Relaxed structures from a DFT study of SiI3 adsorbed on Ni/Si-terminated NiSi(111)

They can include metastable forms and reference structures, such as a clean host or a free molecule. Learned potentials proposed many of the starting structures, and made any amorphous part.

A slab (I3Ni42Si49), relaxed in rev-vdW-DF2 with the first 51 atoms held:
94
Lattice="12.2077 0 0 -3.6401 9.4845 0 0 0 25" pbc="T T F"
Si 10.925 0.632 6
Si 5.643 3.794 6
Si 0.36 6.955 6
Ni 10.224 2.833 6.214
Ni 4.942 5.995 6.214
Ni -0.341 9.156 6.214
Si 5.426 0.475 6.349
Si 0.144 3.637 6.349
Si 7.069 6.798 6.349
Si 1.746 1.488 6.425
Si 8.671 4.65 6.425
Si 3.389 7.811 6.425
Ni 3.874 2.291 6.56
Ni -1.409 5.453 6.56
Ni 5.516 8.614 6.56
Si 8.455 1.331 6.774
Si 3.172 4.492 6.774
Si -2.11 7.654 6.774
Ni 6.365 2.25 7.511
Ni 1.083 5.412 7.511
Ni 8.008 8.573 7.511
Ni -0.119 1.743 7.78
Ni 6.806 4.905 7.78
Ni 1.523 8.066 7.78
Si 9.998 2.662 8.517
Si 4.716 5.824 8.517
Si -0.567 8.985 8.517
Ni 2.372 1.702 8.731
Ni 9.297 4.863 8.731
Ni 4.015 8.025 8.731
Si 6.102 0.357 8.942
Si 4.499 2.505 8.866
Si 0.82 3.518 8.942
Si -0.783 5.667 8.866
Si 7.745 6.68 8.942
Si 6.142 8.828 8.866
Ni 8.229 1.16 9.077
Ni 2.947 4.321 9.077
Ni -2.336 7.483 9.077
Si 0.603 0.2 9.291
Si 7.528 3.361 9.291
Si 2.246 6.522 9.291
Ni 10.721 1.119 10.028
Ni 5.438 4.28 10.028
Ni 0.156 7.441 10.028
Ni 4.236 0.612 10.296
Ni -1.046 3.773 10.296
Ni 5.879 6.934 10.296
Si 2.147 1.531 11.033
Si 9.072 4.692 11.033
Si 3.789 7.854 11.033
Ni 1.438 3.721 11.241
Ni 8.368 6.88 11.231
Ni 6.709 0.568 11.251
Si 8.86 1.338 11.417
Si 3.583 4.511 11.409
Si -1.703 7.674 11.413
Si 5.172 2.385 11.45
Si -0.127 5.531 11.454
Ni 2.024 6.305 11.545
Si 6.816 8.691 11.491
Ni 0.387 0.002 11.584
Ni 7.31 3.166 11.582
Si -0.319 2.22 11.798
Si 6.609 5.388 11.796
Si 1.336 8.53 11.793
Ni 9.774 3.135 12.534
Ni 4.485 6.301 12.548
Ni -0.801 9.458 12.594
Ni 3.286 2.637 12.816
Ni -1.998 5.767 12.861
Ni 4.927 8.932 12.851
Si 6.561 0.282 13.643
Si 1.277 3.415 13.648
Si 8.191 6.607 13.637
Ni 5.743 2.51 13.675
Ni 0.453 5.642 13.653
Ni 7.357 8.841 13.725
Si 7.875 3.201 13.943
Si 2.573 6.345 13.888
Si 0.917 0.05 13.968
Si 9.493 1.238 14.048
Ni -0.508 1.858 13.993
Si 4.231 4.389 14.035
Ni 6.431 5.018 13.988
Si -1.094 7.547 13.993
Ni 1.113 8.201 14.052
Si 4.153 0.996 14.198
Si -1.088 4.06 14.236
Si 5.828 7.232 14.249
Si 1.221 8.302 16.244
I 3.457 1.163 16.78
I 3.477 8.837 17.228
I 0.15 6.641 17.765

A slab (I3Ni42Si49), relaxed in rev-vdW-DF2 with the first 51 atoms held:
94
Lattice="12.2077 0 0 -3.6401 9.4845 0 0 0 25" pbc="T T F"
Si 10.925 0.632 6
Si 5.643 3.794 6
Si 0.36 6.955 6
Ni 10.224 2.833 6.214
Ni 4.942 5.995 6.214
Ni -0.341 9.156 6.214
Si 5.426 0.475 6.349
Si 0.144 3.637 6.349
Si 7.069 6.798 6.349
Si 1.746 1.488 6.425
Si 8.671 4.65 6.425
Si 3.389 7.811 6.425
Ni 3.874 2.291 6.56
Ni -1.409 5.453 6.56
Ni 5.516 8.614 6.56
Si 8.455 1.331 6.774
Si 3.172 4.492 6.774
Si -2.11 7.654 6.774
Ni 6.365 2.25 7.511
Ni 1.083 5.412 7.511
Ni 8.008 8.573 7.511
Ni -0.119 1.743 7.78
Ni 6.806 4.905 7.78
Ni 1.523 8.066 7.78
Si 9.998 2.662 8.517
Si 4.716 5.824 8.517
Si -0.567 8.985 8.517
Ni 2.372 1.702 8.731
Ni 9.297 4.863 8.731
Ni 4.015 8.025 8.731
Si 6.102 0.357 8.942
Si 4.499 2.505 8.866
Si 0.82 3.518 8.942
Si -0.783 5.667 8.866
Si 7.745 6.68 8.942
Si 6.142 8.828 8.866
Ni 8.229 1.16 9.077
Ni 2.947 4.321 9.077
Ni -2.336 7.483 9.077
Si 0.603 0.2 9.291
Si 7.528 3.361 9.291
Si 2.246 6.522 9.291
Ni 10.721 1.119 10.028
Ni 5.438 4.28 10.028
Ni 0.156 7.441 10.028
Ni 4.236 0.612 10.296
Ni -1.046 3.773 10.296
Ni 5.879 6.934 10.296
Si 2.147 1.531 11.033
Si 9.072 4.692 11.033
Si 3.789 7.854 11.033
Ni 6.726 0.557 11.231
Ni 8.363 6.882 11.241
Ni 1.427 3.729 11.251
Si 8.863 1.351 11.413
Si 3.578 4.499 11.417
Si -1.699 7.672 11.409
Si 5.173 2.368 11.49
Si -0.111 5.547 11.45
Si 6.798 8.693 11.454
Ni -3.259 9.467 11.545
Ni 7.312 3.164 11.584
Ni 2.027 6.328 11.582
Si -0.307 2.207 11.793
Si 6.606 5.382 11.798
Si 1.326 8.549 11.796
Ni 4.491 6.296 12.535
Ni -0.798 9.462 12.548
Ni 9.765 3.135 12.594
Ni -1.996 5.798 12.816
Ni 3.284 2.61 12.851
Ni 4.927 8.929 12.862
Si 6.548 0.285 13.637
Si 1.278 3.444 13.643
Si 8.203 6.577 13.648
Ni 5.714 2.519 13.725
Ni 0.46 5.671 13.675
Ni 7.378 8.804 13.652
Si 0.93 0.022 13.888
Si 2.593 6.363 13.943
Si 9.471 1.224 13.993
Si 7.842 3.211 13.968
Si 4.211 4.4 14.048
Ni 6.417 5.02 13.992
Si -1.052 7.55 14.035
Ni 1.148 8.18 13.988
Ni -0.529 1.878 14.052
Si 4.186 0.909 14.25
Si -1.129 4.157 14.198
Si 5.837 7.222 14.236
Si -0.421 1.983 16.243
I 10.384 4.325 16.782
I 1.837 2.518 17.223
I 10.721 0.323 17.768

A slab (I3Ni42Si49), relaxed in rev-vdW-DF2 with the first 51 atoms held:
94
Lattice="12.2077 0 0 -3.6401 9.4845 0 0 0 25" pbc="T T F"
Si 10.925 0.632 6
Si 5.643 3.794 6
Si 0.36 6.955 6
Ni 10.224 2.833 6.214
Ni 4.942 5.995 6.214
Ni -0.341 9.156 6.214
Si 5.426 0.475 6.349
Si 0.144 3.637 6.349
Si 7.069 6.798 6.349
Si 1.746 1.488 6.425
Si 8.671 4.65 6.425
Si 3.389 7.811 6.425
Ni 3.874 2.291 6.56
Ni -1.409 5.453 6.56
Ni 5.516 8.614 6.56
Si 8.455 1.331 6.774
Si 3.172 4.492 6.774
Si -2.11 7.654 6.774
Ni 6.365 2.25 7.511
Ni 1.083 5.412 7.511
Ni 8.008 8.573 7.511
Ni -0.119 1.743 7.78
Ni 6.806 4.905 7.78
Ni 1.523 8.066 7.78
Si 9.998 2.662 8.517
Si 4.716 5.824 8.517
Si -0.567 8.985 8.517
Ni 2.372 1.702 8.731
Ni 9.297 4.863 8.731
Ni 4.015 8.025 8.731
Si 6.102 0.357 8.942
Si 4.499 2.505 8.866
Si 0.82 3.518 8.942
Si -0.783 5.667 8.866
Si 7.745 6.68 8.942
Si 6.142 8.828 8.866
Ni 8.229 1.16 9.077
Ni 2.947 4.321 9.077
Ni -2.336 7.483 9.077
Si 0.603 0.2 9.291
Si 7.528 3.361 9.291
Si 2.246 6.522 9.291
Ni 10.721 1.119 10.028
Ni 5.438 4.28 10.028
Ni 0.156 7.441 10.028
Ni 4.236 0.612 10.296
Ni -1.046 3.773 10.296
Ni 5.879 6.934 10.296
Si 2.147 1.531 11.033
Si 9.072 4.692 11.033
Si 3.789 7.854 11.033
Ni 6.732 0.56 11.209
Ni 1.437 3.723 11.241
Ni 8.349 6.892 11.277
Si 8.864 1.349 11.407
Si 3.577 4.494 11.421
Si -1.71 7.659 11.423
Si 5.177 2.373 11.467
Si -0.126 5.53 11.461
Si 6.813 8.708 11.45
Ni 0.378 0.005 11.579
Ni 7.306 3.16 11.58
Ni 2.018 6.325 11.568
Si -0.318 2.224 11.793
Si 6.62 5.376 11.777
Si 1.341 8.55 11.82
Ni 9.775 3.133 12.533
Ni -0.788 9.45 12.534
Ni 4.484 6.28 12.551
Ni 3.292 2.597 12.845
Ni 4.943 8.935 12.807
Ni -1.988 5.766 12.873
Si 6.622 0.324 13.588
Si 1.271 3.4 13.647
Ni 5.745 2.507 13.706
Ni 0.435 5.623 13.673
Si 8.179 6.555 13.679
Ni 7.371 8.796 13.686
Si 7.887 3.205 13.938
Si 2.573 6.201 13.897
Si -2.702 9.475 13.936
Si 9.509 1.222 14.035
Ni -0.487 1.822 13.978
Si 4.241 4.351 14.046
Ni 6.424 5.005 13.963
Si -1.027 7.547 14.027
Si 4.225 0.894 14.148
Ni 1.22 8.148 14.117
Si -1.097 4.028 14.245
Si 5.774 7.253 14.206
Si 1.919 8.15 16.21
I 4.686 7.498 16.615
I 5.637 0.798 17.557
I 1.022 6.396 17.751

A slab (I3Ni42Si49), relaxed in rev-vdW-DF2 with the first 51 atoms held:
94
Lattice="12.2077 0 0 -3.6401 9.4845 0 0 0 25" pbc="T T F"
Si 10.925 0.632 6
Si 5.643 3.794 6
Si 0.36 6.955 6
Ni 10.224 2.833 6.214
Ni 4.942 5.995 6.214
Ni -0.341 9.156 6.214
Si 5.426 0.475 6.349
Si 0.144 3.637 6.349
Si 7.069 6.798 6.349
Si 1.746 1.488 6.425
Si 8.671 4.65 6.425
Si 3.389 7.811 6.425
Ni 3.874 2.291 6.56
Ni -1.409 5.453 6.56
Ni 5.516 8.614 6.56
Si 8.455 1.331 6.774
Si 3.172 4.492 6.774
Si -2.11 7.654 6.774
Ni 6.365 2.25 7.511
Ni 1.083 5.412 7.511
Ni 8.008 8.573 7.511
Ni -0.119 1.743 7.78
Ni 6.806 4.905 7.78
Ni 1.523 8.066 7.78
Si 9.998 2.662 8.517
Si 4.716 5.824 8.517
Si -0.567 8.985 8.517
Ni 2.372 1.702 8.731
Ni 9.297 4.863 8.731
Ni 4.015 8.025 8.731
Si 6.102 0.357 8.942
Si 4.499 2.505 8.866
Si 0.82 3.518 8.942
Si -0.783 5.667 8.866
Si 7.745 6.68 8.942
Si 6.142 8.828 8.866
Ni 8.229 1.16 9.077
Ni 2.947 4.321 9.077
Ni -2.336 7.483 9.077
Si 0.603 0.2 9.291
Si 7.528 3.361 9.291
Si 2.246 6.522 9.291
Ni 10.721 1.119 10.028
Ni 5.438 4.28 10.028
Ni 0.156 7.441 10.028
Ni 4.236 0.612 10.296
Ni -1.046 3.773 10.296
Ni 5.879 6.934 10.296
Si 2.147 1.531 11.033
Si 9.072 4.692 11.033
Si 3.789 7.854 11.033
Ni 1.441 3.716 11.216
Ni 6.7 0.568 11.275
Ni 8.358 6.898 11.256
Si 8.856 1.338 11.415
Si 5.159 2.388 11.432
Si 3.575 4.505 11.428
Si -1.696 7.668 11.432
Si -0.107 5.526 11.499
Si 6.817 8.709 11.469
Ni 0.388 0.007 11.588
Ni 7.313 3.164 11.567
Ni 2.026 6.317 11.554
Si -0.308 2.225 11.79
Si 6.633 5.381 11.75
Si 1.321 8.528 11.772
Ni 9.782 3.129 12.53
Ni 4.472 6.263 12.611
Ni -0.808 9.464 12.596
Ni 3.292 2.636 12.835
Ni 4.926 8.934 12.836
Ni -1.989 5.762 12.865
Ni 5.771 2.488 13.619
Si 1.292 3.452 13.637
Si 6.541 0.231 13.67
Ni 0.458 5.688 13.729
Si 8.196 6.589 13.661
Ni 7.368 8.831 13.703
Si 7.886 3.17 13.928
Ni 6.457 4.981 13.908
Si 2.57 6.474 13.888
Si 0.926 0.051 13.965
Si 9.514 1.22 14.021
Ni -0.495 1.856 13.978
Si -1.083 7.544 14.034
Ni 1.102 8.207 13.957
Si 4.233 4.332 14.128
Si 4.186 0.98 14.213
Si -1.07 4.054 14.231
Si 5.826 7.235 14.201
Si 4.007 4.338 16.628
I 3.639 1.2 16.692
I 5.056 7.152 16.669
I 1.544 4.806 17.135
